Computed properties of TiNi6Pb (P4/mmm)

TiNi6Pb was derived from TiNi6Ge (P4/mmm; itself a constructed crystal) by replacing Ge by Pb.

We optimised the atoms and lattice with plane-wave r2SCAN in our DFT code, keeping the symmetry. For comparison we relaxed it with the hybrid HSE06 (our DFT code) and PBEsol (our DFT code).

Computing times, on virtual CPUs of a shared AMD EPYC server
Method | k-points | One run
r2SCAN (our DFT code) | 11×11×5 | 49 s on 1 CPU
PBEsol (our DFT code) | 11×11×5 | 36 s on 1 CPU
r2SCAN+rVV10 (our DFT code) | 11×11×5 | 35 s on 1 CPU
rMS-RPBEl (VASP) | 11×11×5 | not given
HSE06 (our DFT code) | 9×9×4 | 84 s on 6 CPUs
One run is the wall time to compute the 8-atom cell from scratch, at fixed geometry with those k-points, plus any analysis of its bands, orbitals and charges, which differs between methods.

The properties listed below are for a state with no moment on Ni. HSE06 tends to make a metal's bands too wide and its moments too large, so a GGA is often nearer to measurement. The density of states is a broadened average over interpolated bands, and can be 20% or more from the value at the Fermi level itself.

data_TiNi6Pb
_symmetry_space_group_name_H-M 'P4/mmm'
_symmetry_Int_Tables_number 123
_cell_length_a 3.674
_cell_length_b 3.674
_cell_length_c 7.324
_cell_angle_alpha 90
_cell_angle_beta 90
_cell_angle_gamma 90
loop_
_atom_site_label
_atom_site_fract_x
_atom_site_fract_y
_atom_site_fract_z
Ti1 0 0 0
Ni1 0.5 0.5 0
Ni2 0.5 0.5 0.5
Ni3 0 0.5 0.2329
Pb1 0 0 0.5

At 0 K, PBEsol finds no imaginary vibration at the zone centre.

Property | Method and value
Formation energy (eV/atom) | r2SCAN gives −0.142, HSE06 gives −0.148, PBEsol gives −0.198
Volume per atom (Å³) | r2SCAN gives 12.36, HSE06 gives 12.29, PBEsol gives 12.21
Bulk modulus (GPa) | r2SCAN gives 184, HSE06 gives 181, PBEsol gives 189
Density of states at E_F (states/eV per atom) | r2SCAN gives 0.45, HSE06 gives 0.18, PBEsol gives 0.43
Shear modulus (GPa) | r2SCAN gives 83, HSE06 gives 85, PBEsol gives 85

It has no band gap in r2SCAN, and the states at the Fermi level are mainly Ni d. It has none in HSE06 either. BLYP in the program VASP disagrees on the volume per atom, giving 13.53 Å³.